Relaxed structures: P63/mmc Sr(10-11) on Fm-3m NaCl(100)

4 cells of Sr(10-11) on 9 of NaCl(100), with [1-210] along [01-3]; the film is strained by +4.1% and −2.7% in the plane and −0.5% along its normal. The learned potential PET-MAD placed the film on the substrate, for up to three pairs of terminations. DFT then relaxed up to 6 Å on each side of the interface, with the rest of the substrate held and the rest of the film rigid, and the same atoms of each slab alone.

The interface (Cl63Na63Sr32), relaxed in r2SCAN+rVV10:
158
Lattice="3.9255 7.8509 0 -15.7018 3.9255 0 0 0 43.2" pbc="T T F"
Cl -5.885 1.96 6.651
Cl -1.96 1.96 6.651
Cl -13.736 5.886 6.651
Cl -9.811 5.886 6.651
Cl -5.885 5.886 6.651
Cl -1.96 5.886 6.651
Cl 1.966 5.886 6.651
Cl -9.811 9.811 6.651
Cl -5.885 9.811 6.651
Na -15.698 3.924 6.757
Na -11.773 3.925 6.757
Na -7.848 3.925 6.757
Na -3.922 3.925 6.757
Na 0.003 3.925 6.757
Na -11.773 7.85 6.757
Na -7.848 7.85 6.757
Na -3.922 7.85 6.757
Na 0.003 7.85 6.757
Na -5.877 1.968 9.464
Na -1.952 1.968 9.464
Cl -15.699 3.925 9.496
Cl -11.774 3.925 9.496
Cl -7.848 3.925 9.496
Cl -3.923 3.925 9.496
Cl 0.003 3.925 9.496
Na -13.728 5.893 9.464
Na -9.803 5.893 9.464
Na -5.877 5.893 9.464
Na -1.952 5.893 9.464
Na 1.974 5.893 9.464
Cl -11.774 7.85 9.496
Cl -7.848 7.85 9.496
Cl -3.923 7.85 9.496
Cl 0.003 7.85 9.496
Na -9.803 9.819 9.464
Na -5.877 9.819 9.464
Na 0 0 12.263
Cl -5.888 1.963 12.263
Cl -1.963 1.963 12.263
Na -11.776 3.925 12.263
Na -7.851 3.925 12.263
Na -3.925 3.925 12.263
Na 0 3.925 12.263
Cl -13.739 5.888 12.263
Cl -9.814 5.888 12.263
Cl -5.888 5.888 12.263
Cl -1.963 5.888 12.263
Cl 1.963 5.888 12.263
Na -11.776 7.851 12.263
Na -7.851 7.851 12.263
Na -3.925 7.851 12.263
Na 0 7.851 12.263
Cl -9.814 9.814 12.263
Cl -5.888 9.814 12.263
Cl 0 0 15.038
Na -5.888 1.963 15.038
Na -1.963 1.963 15.038
Cl -11.776 3.925 15.038
Cl -7.851 3.925 15.038
Cl -3.925 3.925 15.038
Cl 0 3.925 15.038
Na -13.739 5.888 15.038
Na -9.814 5.888 15.038
Na -5.888 5.888 15.038
Na -1.963 5.888 15.038
Na 1.963 5.888 15.038
Cl -11.776 7.851 15.038
Cl -7.851 7.851 15.038
Cl -3.925 7.851 15.038
Cl 0 7.851 15.038
Na -9.814 9.814 15.038
Na -5.888 9.814 15.038
Na 0 0 17.814
Cl -5.888 1.963 17.814
Cl -1.963 1.963 17.814
Na -11.776 3.925 17.814
Na -7.851 3.925 17.814
Na -3.925 3.925 17.814
Na 0 3.925 17.814
Cl -13.739 5.888 17.814
Cl -9.814 5.888 17.814
Cl -5.888 5.888 17.814
Cl -1.963 5.888 17.814
Cl 1.963 5.888 17.814
Na -11.776 7.851 17.814
Na -7.851 7.851 17.814
Na -3.925 7.851 17.814
Na 0 7.851 17.814
Cl -9.814 9.814 17.814
Cl -5.888 9.814 17.814
Na -5.87 1.976 20.57
Na -1.928 1.971 20.628
Cl -11.785 3.906 20.627
Cl -7.866 3.897 20.578
Cl -3.898 3.925 20.56
Cl 0.02 3.947 20.641
Na -13.742 5.875 20.621
Na -9.823 5.867 20.616
Na -5.893 5.885 20.563
Na -1.95 5.906 20.603
Na 1.969 5.912 20.637
Cl -11.787 7.843 20.613
Cl -7.881 7.846 20.591
Cl -3.914 7.871 20.555
Cl 0.009 7.873 20.628
Na -9.833 9.813 20.619
Na -5.913 9.793 20.589
Cl -15.695 3.929 20.659
Na -7.837 3.896 23.325
Na -3.897 3.967 23.288
Cl -5.87 5.865 23.258
Na -3.977 7.889 23.268
Cl -5.859 2.007 23.385
Cl -1.902 2.058 23.438
Na -11.731 3.819 23.436
Cl -9.791 5.807 23.427
Cl -13.661 5.855 23.446
Cl -2.034 5.98 23.423
Na -7.876 7.744 23.369
Na -11.796 7.835 23.368
Na 0.025 7.931 23.43
Cl -5.922 9.726 23.412
Na 0.028 4.002 23.463
Cl 1.926 5.945 23.466
Cl -9.867 9.762 23.453
Na -0.023 0.036 23.586
Sr -5.589 2.32 26.432
Sr -13.038 5.653 26.445
Sr -2.987 6.174 26.455
Sr -10.29 9.508 26.535
Sr -6.218 9.209 26.588
Sr -1.306 2.429 26.8
Sr -8.881 5.435 26.752
Sr 1.284 6.268 26.751
Sr -5.696 5.395 29.516
Sr -11.481 11.668 29.645
Sr -13.291 7.707 29.719
Sr -3.76 9.286 29.692
Sr -11.214 3.839 29.943
Sr -3.514 1.623 30.098
Sr -1.399 5.52 30.1
Sr -9.146 7.804 30.117
Sr -0.254 2.435 32.822
Sr -8.105 4.397 32.822
Sr 1.709 6.36 32.822
Sr -6.142 8.323 32.822
Sr -3.914 4.602 33.378
Sr -11.764 6.565 33.378
Sr -1.951 8.527 33.378
Sr -9.802 10.49 33.378
Sr -2.749 1.324 36.052
Sr -10.6 3.287 36.052
Sr -0.786 5.25 36.052
Sr -8.637 7.213 36.052
Sr -6.369 3.52 36.558
Sr -14.22 5.483 36.558
Sr -4.406 7.445 36.558
Sr -12.257 9.408 36.558

The strained slab of P63/mmc Sr(10-11) alone (Sr32), relaxed in r2SCAN+rVV10:
32
Lattice="3.9255 7.8509 0 -15.7018 3.9255 0 0 0 24" pbc="T T F"
Sr -5.126 2.695 6.903
Sr -12.977 4.658 6.903
Sr -3.163 6.62 6.903
Sr -11.014 8.583 6.903
Sr -0.893 2.931 7.408
Sr -8.744 4.894 7.408
Sr 1.07 6.857 7.408
Sr -6.781 8.819 7.408
Sr -5.629 5.538 10.085
Sr -13.48 7.501 10.085
Sr -3.666 9.464 10.085
Sr -11.517 11.427 10.085
Sr -3.397 1.818 10.632
Sr -11.248 3.781 10.632
Sr -1.434 5.744 10.632
Sr -9.285 7.707 10.632
Sr -0.233 2.441 13.36
Sr -8.084 4.404 13.36
Sr 1.73 6.367 13.36
Sr -6.121 8.329 13.36
Sr -3.892 4.608 13.916
Sr -11.743 6.571 13.916
Sr -1.929 8.534 13.916
Sr -9.78 10.496 13.916
Sr -2.727 1.331 16.59
Sr -10.578 3.293 16.59
Sr -0.765 5.256 16.59
Sr -8.616 7.219 16.59
Sr -6.348 3.526 17.097
Sr -14.199 5.489 17.097
Sr -4.385 7.451 17.097
Sr -12.236 9.414 17.097
